Relaxed structures: Pnma Ba3GeO(010) on Fm-3m CdO(100)

1 cell of Ba3GeO(010) on 5 of CdO(100), with [100] along [01-3]; the film is strained by −0.9% and −1.9% in the plane and +1.2% along its normal. The learned potential PET-MAD placed the film on the substrate, for up to three pairs of terminations. DFT then relaxed up to 6 Å on each side of the interface, with the rest of the substrate held and the rest of the film rigid, and the same atoms of each slab alone.

The interface (30 Ba, 50 Cd, 10 Ge and 60 O atoms), relaxed in r2SCAN+rVV10:
150
Lattice="3.3274 6.6548 0 -6.6548 3.3274 0 0 0 64" pbc="T T F"
Cd -1.663 1.662 7.031
O -3.328 3.326 7.024
O 0 3.326 7.024
Cd -4.99 4.989 7.031
Cd -1.663 4.989 7.031
Cd 1.665 4.989 7.031
O -3.328 6.654 7.024
O 0 6.654 7.024
O 3.327 6.654 7.024
Cd -1.663 8.317 7.031
O -1.668 1.662 9.368
Cd -3.33 3.325 9.355
Cd -0.003 3.325 9.355
O -4.995 4.989 9.368
O -1.668 4.989 9.368
O 1.66 4.989 9.368
Cd -3.33 6.653 9.355
Cd -0.003 6.653 9.355
Cd 3.325 6.653 9.355
O -1.668 8.317 9.368
O 0 0 11.696
Cd -1.664 1.664 11.696
O -3.327 3.327 11.696
O 0 3.327 11.696
Cd -4.991 4.991 11.696
Cd -1.664 4.991 11.696
Cd 1.664 4.991 11.696
O -3.327 6.655 11.696
O 0 6.655 11.696
Cd -1.664 8.319 11.696
Cd 0 0 14.048
O -1.664 1.664 14.048
Cd -3.327 3.327 14.048
Cd 0 3.327 14.048
O -4.991 4.991 14.048
O -1.664 4.991 14.048
O 1.664 4.991 14.048
Cd -3.327 6.655 14.048
Cd 0 6.655 14.048
O -1.664 8.319 14.048
O 0 0 16.401
Cd -1.664 1.664 16.401
O -3.327 3.327 16.401
O 0 3.327 16.401
Cd -4.991 4.991 16.401
Cd -1.664 4.991 16.401
Cd 1.664 4.991 16.401
O -3.327 6.655 16.401
O 0 6.655 16.401
Cd -1.664 8.319 16.401
Cd 0 0 18.754
O -1.664 1.664 18.754
Cd -3.327 3.327 18.754
Cd 0 3.327 18.754
O -4.991 4.991 18.754
O -1.664 4.991 18.754
O 1.664 4.991 18.754
Cd -3.327 6.655 18.754
Cd 0 6.655 18.754
O -1.664 8.319 18.754
O 0 0 21.107
Cd -1.664 1.664 21.107
O -3.327 3.327 21.107
O 0 3.327 21.107
Cd -4.991 4.991 21.107
Cd -1.664 4.991 21.107
Cd 1.664 4.991 21.107
O -3.327 6.655 21.107
O 0 6.655 21.107
Cd -1.664 8.319 21.107
Cd 0 0 23.46
O -1.664 1.664 23.46
Cd -3.327 3.327 23.46
Cd 0 3.327 23.46
O -4.991 4.991 23.46
O -1.664 4.991 23.46
O 1.664 4.991 23.46
Cd -3.327 6.655 23.46
Cd 0 6.655 23.46
O -1.664 8.319 23.46
Cd 1.652 4.992 25.747
Cd -1.696 1.687 25.79
O 0.034 3.337 25.822
Cd -5.005 4.963 25.808
Cd -1.674 4.976 25.787
O 0.016 6.616 25.846
O 3.302 6.62 25.799
O -3.356 6.681 25.759
Cd -1.623 8.327 25.813
O -3.349 3.353 25.899
Cd -3.317 6.626 27.963
Cd 3.247 6.679 28.049
O -1.685 1.617 28.101
Cd -0.051 3.386 28.11
O -1.636 5.039 28.137
O -5.114 5.051 28.22
Cd 0.051 6.606 28.184
O -1.713 8.275 28.176
Cd -3.27 3.286 28.353
O 1.802 4.878 28.677
O -3.757 3.332 30.555
Ba -4.698 5.536 30.747
Ba -2.289 8.462 30.698
Ba -2.665 3.045 32.753
Ba 1.109 5.284 32.954
Ge -0.034 1.189 33.125
Ge -1.895 6.371 33.203
Ba -4.505 5.622 35.27
Ba -2.425 8.77 35.294
O 1.548 4.91 35.595
O -3.378 3.219 35.748
Ba -1.038 4.409 36.075
Ba 1.096 7.495 36.079
Ge -0.058 1.782 38.379
Ba -3.917 3.381 38.376
Ba 2.001 4.565 38.378
Ge -1.598 6.702 38.377
Ba -1.039 4.409 40.681
Ba 1.1 7.495 40.679
O -3.413 3.22 41.086
O 1.576 4.883 41.086
Ba -4.6 5.599 41.496
Ba -2.46 8.691 41.492
Ge -0.114 1.329 43.795
Ba -2.907 3.06 43.795
Ba 1.151 5.2 43.795
Ge -1.906 6.397 43.795
Ba -4.598 5.6 46.094
Ba -2.462 8.691 46.098
O -3.413 3.22 46.501
O 1.576 4.883 46.503
Ba -1.038 4.409 46.91
Ba 1.096 7.495 46.914
Ge -0.058 1.782 49.214
Ba -3.917 3.381 49.211
Ba 2.001 4.565 49.212
Ge -1.598 6.702 49.212
Ba -1.039 4.409 51.515
Ba 1.1 7.495 51.514
O -3.364 3.184 51.9
O 1.525 4.893 52.018
Ba -2.43 8.706 52.346
Ba -4.553 5.563 52.374
Ge -1.963 6.383 54.531
Ge 0.043 1.125 54.639
Ba 1.051 5.271 54.602
Ba -2.635 2.939 54.79
Ba -4.415 5.505 56.781
Ba -2.308 8.652 56.905
O -3.781 3.299 56.966

The strained slab of Pnma Ba3GeO(010) alone (30 Ba, 10 Ge and 10 O atoms), relaxed in r2SCAN+rVV10:
50
Lattice="3.3274 6.6548 0 -6.6548 3.3274 0 0 0 40.32" pbc="T T F"
O -3.828 3.325 6.954
Ba -2.346 8.655 7.063
Ba -4.441 5.527 7.156
Ba -2.679 2.942 9.158
Ge 0.041 1.143 9.304
Ba 1.035 5.253 9.38
Ge -1.983 6.399 9.404
Ba -4.553 5.575 11.594
Ba -2.451 8.723 11.615
O 1.506 4.907 11.927
O -3.386 3.195 12.051
Ba -1.062 4.412 12.443
Ba 1.073 7.498 12.447
Ge -0.082 1.785 14.746
Ba -3.941 3.383 14.744
Ba 1.978 4.568 14.745
Ge -1.622 6.704 14.745
Ba -1.063 4.411 17.048
Ba 1.076 7.497 17.047
O -3.437 3.223 17.454
O 1.552 4.885 17.454
Ba -4.623 5.601 17.864
Ba -2.484 8.694 17.86
Ge -0.138 1.331 20.163
Ba -2.931 3.062 20.163
Ba 1.127 5.202 20.163
Ge -1.93 6.399 20.163
Ba -4.622 5.602 22.462
Ba -2.486 8.693 22.466
O -3.436 3.222 22.869
O 1.552 4.885 22.871
Ba -1.062 4.412 23.277
Ba 1.073 7.498 23.282
Ge -0.082 1.785 25.581
Ba -3.941 3.383 25.579
Ba 1.978 4.568 25.58
Ge -1.622 6.704 25.579
Ba -1.063 4.411 27.883
Ba 1.076 7.497 27.881
O -3.387 3.187 28.268
O 1.502 4.895 28.385
Ba -4.576 5.565 28.742
Ba -2.453 8.708 28.714
Ge -1.986 6.385 30.899
Ge 0.019 1.128 31.007
Ba 1.027 5.274 30.97
Ba -2.659 2.942 31.157
Ba -4.438 5.507 33.149
O -3.804 3.302 33.334
Ba -2.332 8.654 33.273
